Relaxed structures: amorphous Co85Sc15

A learned potential made each cell by melting and quenching, and DFT then relaxed it at 0 K.

A cell of the glass, with its volume free (Co85Sc15), relaxed in r2SCAN:
100
Lattice="10.7442 0 0 0 10.7442 0 0 0 10.7442" pbc="T T T"
Co 4.794 2.709 0.031
Co 9.109 4.008 0.071
Co 9.612 10.347 0.204
Co 4.965 5.306 0.406
Co 7.036 9.991 0.406
Sc 0.738 8.087 0.464
Co 2.807 3.857 0.623
Co 3.571 7.775 0.666
Sc 6.359 7.606 0.76
Co 0.997 0.468 0.883
Co 9.093 6.452 0.891
Co 0.608 5.365 1.08
Co 9.799 1.957 1.331
Co 4.717 9.756 1.293
Co 3.295 1.385 1.38
Co 7.434 2.734 1.384
Co 7.164 5.113 1.397
Co 5.871 1.044 1.49
Co 1.159 2.799 1.712
Co 3.017 5.82 1.668
Co 8.676 8.7 1.651
Co 8.169 0.425 2.124
Co 2.419 9.685 2.065
Co 9.412 4.573 2.34
Sc 5.205 3.567 2.557
Co 5.331 6.293 2.809
Co 6.435 9.466 2.819
Co 1.796 7.441 2.921
Sc 10.534 9.985 2.897
Co 7.851 7 3.013
Co 10.228 7.072 2.959
Co 4.102 8.235 3.148
Co 0.985 5.015 3.32
Co 1.454 0.98 3.4
Co 8.376 2.792 3.441
Sc 4.146 0.312 3.539
Co 6.636 1.29 3.711
Co 10.653 2.872 3.69
Co 3.177 5.631 3.885
Co 7.311 5.01 3.98
Co 8.354 9.245 4.119
Sc 2.687 3 4.307
Co 2.102 9.238 4.382
Co 9.621 5.351 4.527
Co 8.809 0.807 4.779
Co 6.393 3.148 4.968
Co 5.137 5.167 4.966
Sc 6.159 7.714 5.124
Co 6.355 10.322 5.119
Co 3.516 7.299 5.417
Co 8.815 7.34 5.369
Co 0.368 1.706 5.616
Sc 0.878 6.818 5.57
Co 4.134 9.585 5.649
Co 2.334 0.417 5.67
Co 0.761 4.075 5.743
Sc 8.963 3.341 5.931
Co 4.542 1.199 6.018
Sc 10.536 9.74 5.991
Co 2.933 4.962 6.167
Co 7.502 5.533 6.404
Co 4.711 3.468 6.479
Co 8.017 9.591 6.544
Sc 7.02 1.416 6.858
Co 2.096 8.962 6.928
Co 2.585 2.488 6.97
Co 5.148 5.975 7.127
Co 9.81 5.57 7.17
Co 9.448 1.135 7.435
Co 4.359 8.241 7.485
Co 5.651 10.153 7.453
Co 1.064 0.615 7.623
Co 2.725 6.66 7.681
Co 8.989 7.713 7.662
Co 0.284 2.881 7.785
Co 6.588 3.83 7.766
Co 6.603 7.804 7.832
Co 1.165 5.002 7.975
Co 3.429 10.625 8.094
Co 4.842 1.96 8.321
Co 0.532 7.686 8.36
Co 8.884 3.586 8.532
Co 9.747 9.94 8.583
Sc 3.779 4.372 8.818
Co 7.428 9.723 8.914
Sc 7.513 5.889 9.223
Co 2.735 8.361 9.235
Co 4.628 6.767 9.381
Co 1.066 10.036 9.412
Co 10.26 5.958 9.589
Co 5.119 9.027 9.629
Co 10.462 1.543 9.722
Sc 2.338 1.812 9.657
Sc 7.824 1.448 9.916
Co 5.098 0.502 10.029
Co 0.628 3.861 10.01
Co 2.124 6.061 10.048
Co 8.878 8.151 10.038
Co 6.647 3.773 10.106
Co 3.012 10.182 10.604

A cell of the glass, with its volume free (Co85Sc15), relaxed in r2SCAN:
100
Lattice="10.7405 0 0 0 10.7405 0 0 0 10.7405" pbc="T T T"
Co 1.894 8.293 0.13
Co 8.134 0.456 0.359
Co 4.713 3.13 0.517
Co 0.91 1.693 0.55
Sc 6.129 5.319 0.593
Co 10.327 6.233 0.908
Co 3.837 7.086 0.931
Co 5.833 1.183 1.139
Co 3.211 1.308 1.107
Co 7.637 2.721 1.064
Sc 4.163 9.717 1.141
Co 2.331 3.486 1.419
Co 1.474 10.346 1.486
Co 8.66 4.804 1.739
Co 1.835 6.031 1.654
Co 7.755 7.053 1.724
Sc 9.981 8.517 1.848
Co 9.933 0.407 1.898
Co 9.913 2.743 1.942
Sc 7.076 9.501 2.004
Co 4.199 4.98 2.289
Co 5.449 7.384 2.562
Co 2.278 8.458 2.573
Co 6.187 3.325 2.673
Co 4.057 2.56 2.845
Co 0.215 4.616 2.83
Co 7.862 1.269 2.866
Co 1.331 1.878 2.973
Co 2.766 0.04 3.442
Co 6.867 5.405 3.429
Co 0.67 7.11 3.427
Co 9.278 6.183 3.502
Co 2.352 4.158 3.631
Co 0.475 10.022 3.643
Sc 5.46 0.557 3.768
Co 4.241 8.909 3.949
Co 8.664 9.959 3.988
Co 10.039 1.32 4.095
Sc 8.636 3.436 4.229
Co 7.708 7.702 4.158
Sc 3.112 6.526 4.299
Co 4.668 4.33 4.59
Co 5.542 6.677 4.789
Co 3.27 2.208 4.964
Co 6.24 2.597 4.954
Co 0.728 3.257 5.009
Co 9.907 8.059 5.039
Co 0.69 5.7 5.246
Co 6.191 9.165 5.188
Co 1.384 0.865 5.333
Co 7.948 0.943 5.431
Co 3.745 10.597 5.595
Sc 1.615 8.848 5.698
Co 10.044 10.44 5.814
Co 6.578 4.716 5.901
Co 2.695 4.389 6.009
Sc 8.968 5.647 6.247
Co 8.142 9.132 6.405
Co 10.195 2.061 6.537
Co 6.809 7.084 6.593
Co 7.588 2.768 6.881
Sc 4.36 8.262 6.912
Co 4.656 5.607 6.954
Sc 5.864 0.276 7.137
Co 1.997 2.37 7.094
Co 2.346 6.446 7.112
Sc 4.659 2.925 7.229
Co 0.205 6.939 7.343
Co 0.614 4.389 7.378
Co 0.875 0.117 7.591
Co 3.173 0.255 7.741
Co 10.198 9.017 7.654
Sc 8.623 0.535 8.213
Co 8.499 7.51 8.202
Co 9.321 3.281 8.311
Co 7.194 4.762 8.283
Co 6.623 8.893 8.311
Co 2.749 4.535 8.424
Co 1.86 8.659 8.527
Co 9.78 5.527 8.82
Co 6.018 6.668 8.764
Co 0.56 1.937 8.862
Co 4.996 4.38 9.225
Co 3.781 6.833 9.245
Co 4.208 9.264 9.315
Co 1.454 6.348 9.454
Co 6.685 2.393 9.588
Co 4.552 1.123 9.653
Co 2.746 2.585 9.727
Co 10.323 7.671 9.737
Co 2.376 0.046 9.945
Co 6.259 10.384 10.043
Sc 10.639 10.204 10.101
Co 8.499 4.184 10.261
Co 8.224 6.529 10.309
Co 8.171 8.895 10.26
Co 9.49 2.067 10.368
Sc 0.516 4.158 10.456
Co 3.246 5.018 10.698
Co 5.982 7.971 10.708

A cell of the glass, with its volume free (Co85Sc15), relaxed in r2SCAN:
100
Lattice="10.7508 0 0 0 10.7508 0 0 0 10.7508" pbc="T T T"
Co 6.872 3.355 0.104
Co 2.711 9.58 0.146
Co 4.682 2.631 0.2
Co 1.876 3.336 0.28
Co 9.413 9.022 0.307
Co 2.573 1.056 0.641
Co 6.575 0.888 0.821
Co 8.68 2.521 1.12
Co 9.799 6.699 1.094
Co 0.333 1.754 1.216
Co 3.524 7.695 1.297
Co 4.951 9.79 1.254
Co 1.037 8.074 1.386
Co 0.53 10.316 1.373
Co 5.645 4.712 1.517
Co 5.94 7.071 1.462
Co 7.243 9.143 1.528
Co 10.512 4.098 1.574
Co 3.509 3.814 1.829
Co 8.711 0.281 1.915
Sc 1.656 5.687 2.002
Co 6.504 2.609 2.426
Sc 8.199 4.77 2.518
Co 2.798 9.694 2.469
Sc 4.122 1.391 2.584
Co 9.695 8.806 2.552
Co 4.207 6.016 2.786
Co 1.663 3.019 2.891
Co 6.268 0.164 3.12
Co 7.951 7.393 3.123
Co 10.05 2.317 3.159
Co 10.38 6.696 3.338
Co 1.608 0.731 3.364
Co 2.62 7.466 3.592
Co 4.919 3.861 3.657
Sc 5.167 8.504 3.675
Co 10.15 0.081 3.771
Co 0.964 9.015 3.757
Co 7.981 9.685 3.912
Co 7.962 1.539 3.986
Co 6.225 5.886 3.968
Co 0.161 4.425 4.073
Co 2.795 4.787 4.322
Co 5.554 1.822 4.696
Co 7.171 3.779 4.666
Co 3.08 2.58 4.954
Co 8.884 5.813 4.962
Co 0.708 2.004 5.156
Co 9.31 3.101 5.204
Co 7.076 7.799 5.235
Sc 3.715 0.044 5.299
Co 4.179 6.533 5.413
Sc 1.057 6.56 5.564
Co 2.608 8.56 5.735
Sc 9.598 8.796 5.7
Co 6.656 10.206 5.731
Co 1.05 10.34 5.7
Co 9.342 0.714 5.832
Co 5.183 4.117 5.885
Co 6.764 5.795 6.325
Co 0.381 4.146 6.452
Sc 7.121 2.048 6.646
Co 4.852 8.542 6.657
Co 8.469 4.363 6.862
Sc 3.009 4.524 7.031
Co 1.89 1.838 7.126
Co 4.379 1.843 7.12
Co 9.505 6.63 7.158
Co 10.074 2.288 7.614
Co 10.724 0.009 7.711
Co 3.035 7.289 7.684
Co 0.736 8.328 7.722
Co 8.091 10.735 7.728
Co 5.089 6.267 7.805
Sc 7.19 8.107 7.847
Co 5.583 10.494 7.846
Co 1.099 6.018 8.202
Sc 2.776 10.099 8.189
Sc 5.642 3.838 8.522
Co 9.963 4.715 8.531
Co 9.365 9.041 8.621
Co 1.303 3.57 8.698
Co 7.755 5.704 8.665
Co 8.216 3.085 8.993
Co 3.273 2.27 9.147
Co 6.455 1.412 9.266
Co 1.08 1.242 9.504
Co 9.97 7.041 9.496
Sc 4.915 8.23 9.796
Co 0.599 9.528 9.831
Co 1.923 7.549 9.874
Sc 9.229 0.715 10.012
Co 7.111 9.867 9.975
Co 4.543 0.316 10.096
Co 10.337 3.09 10.175
Sc 3.486 5.393 10.196
Co 6.208 5.731 10.296
Co 0.57 5.319 10.406
Co 8.773 4.944 10.628
Co 7.786 7.41 10.61

A cell of the glass, with its volume free (Co85Sc15), relaxed in r2SCAN:
100
Lattice="10.7706 0 0 0 10.7706 0 0 0 10.7706" pbc="T T T"
Sc 5.031 6.084 0.018
Co 10.212 8.684 0.058
Co 3.413 2.441 0.27
Co 2.798 7.322 0.323
Co 8.867 10.596 0.29
Sc 6.036 2.795 0.461
Co 8.962 6.428 0.727
Co 8.737 3.866 0.805
Co 1.938 9.397 0.88
Co 4.333 0.299 1.033
Co 7.997 1.652 1.085
Co 6.545 10.306 1.082
Co 0.208 4.739 1.276
Co 6.634 7.53 1.371
Co 4.675 8.693 1.546
Co 4.126 4.255 1.631
Co 1.987 0.896 1.665
Co 8.529 8.794 1.701
Co 6.958 5.162 1.78
Co 1.939 3.282 2.146
Co 2.322 5.686 2.064
Co 10.621 10.048 2.107
Sc 10.338 2.101 2.215
Sc 0.103 7.37 2.414
Co 3.983 2.016 2.55
Co 2.833 7.943 2.591
Co 6.174 1.165 2.849
Co 9.209 5.005 2.8
Co 8.365 0.224 2.915
Co 7.863 2.941 3.039
Co 7.916 7.025 3.247
Co 6.564 9.134 3.243
Co 5.625 3.569 3.255
Sc 4.861 6.394 3.289
Co 1.899 9.984 3.312
Co 4.299 10.341 3.389
Co 0.597 4.719 3.616
Co 9.123 9.099 3.955
Co 2.394 1.335 4.075
Co 0.019 0.293 4.235
Co 3.122 3.981 4.187
Co 7.318 4.95 4.2
Co 1.987 6.481 4.326
Co 0.673 2.642 4.625
Co 0.49 8.725 4.746
Co 8.898 1.519 4.84
Co 4.578 2.111 4.843
Co 2.954 8.583 4.842
Co 9.4 3.826 4.921
Sc 6.59 0.1 5.236
Sc 9.618 6.454 5.205
Co 5.204 8.641 5.294
Co 6.956 2.717 5.439
Co 5.287 4.457 5.418
Co 6.4 6.581 5.531
Co 7.698 8.403 5.495
Co 3.775 10.736 5.65
Co 3.934 6.439 5.829
Co 9.523 10.232 6.098
Sc 1.391 4.687 6.258
Co 1.413 10.273 6.312
Co 2.361 1.988 6.383
Co 1.581 7.513 6.488
Co 10.597 1.532 6.569
Co 7.503 4.733 6.564
Co 3.79 3.839 6.947
Co 4.948 1.724 7.106
Co 8.921 3.036 7.095
Co 10.155 8.218 7.07
Co 3.546 8.816 7.085
Co 7.959 0.936 7.344
Co 7.879 6.89 7.459
Co 5.708 7.806 7.544
Co 7.822 9.329 7.546
Co 9.606 5.189 7.598
Co 5.589 10.207 7.616
Co 5.61 5.417 7.683
Co 3.21 0.215 7.924
Co 6.668 2.9 8.082
Co 0.429 3.313 8.207
Co 0.718 6.259 8.252
Sc 3.313 6.509 8.317
Co 0.945 0.888 8.451
Co 2.768 2.462 8.692
Co 9.646 10.222 8.659
Sc 1.35 8.908 8.916
Co 9.545 7.221 9.114
Co 4.682 3.821 9.171
Co 4.827 1.188 9.445
Co 6.998 0.41 9.452
Sc 9.269 2.087 9.527
Sc 7.664 5.08 9.478
Sc 4.395 9.215 9.793
Co 10.277 4.752 9.858
Sc 7.441 8.469 9.92
Co 2.58 0.429 10.153
Sc 2.2 4.61 10.225
Co 1.021 2.402 10.603
Co 0.687 6.729 10.639
Co 0.323 0.176 10.67
